Relaxed crystal structures

ScAgGe (P63mc), relaxed in BEEF-vdW:
{"group": "P6_3mc", "cell": {"a": 4.418, "c": 6.883}, "sites": [["Sc", "2a", 0, 0, 0], ["Ag", "2b", "1/3", "2/3", 0.2089], ["Ge", "2b", "1/3", "2/3", 0.8019]]}

ScAuGe (P-6m2), relaxed in BEEF-vdW:
{"group": "P-6m2", "cell": {"a": 4.376, "c": 6.967}, "sites": [["Sc", "1a", 0, 0, 0], ["Sc", "1b", 0, 0, 0.5], ["Au", "2h", "1/3", "2/3", 0.2921], ["Ge", "2i", "2/3", "1/3", 0.202]]}

YAuGe (P-6m2), relaxed in BEEF-vdW:
{"group": "P-6m2", "cell": {"a": 4.487, "c": 7.393}, "sites": [["Y", "1a", 0, 0, 0], ["Y", "1b", 0, 0, 0.5], ["Au", "2h", "1/3", "2/3", 0.2884], ["Ge", "2i", "2/3", "1/3", 0.2129]]}

LuAuSn (F-43m), relaxed in BEEF-vdW:
{"group": "F-43m", "cell": {"a": 6.71}, "sites": [["Lu", "4a", 0, 0, 0], ["Au", "4c", 0.25, 0.25, 0.25], ["Sn", "4b", 0.5, 0.5, 0.5]]}
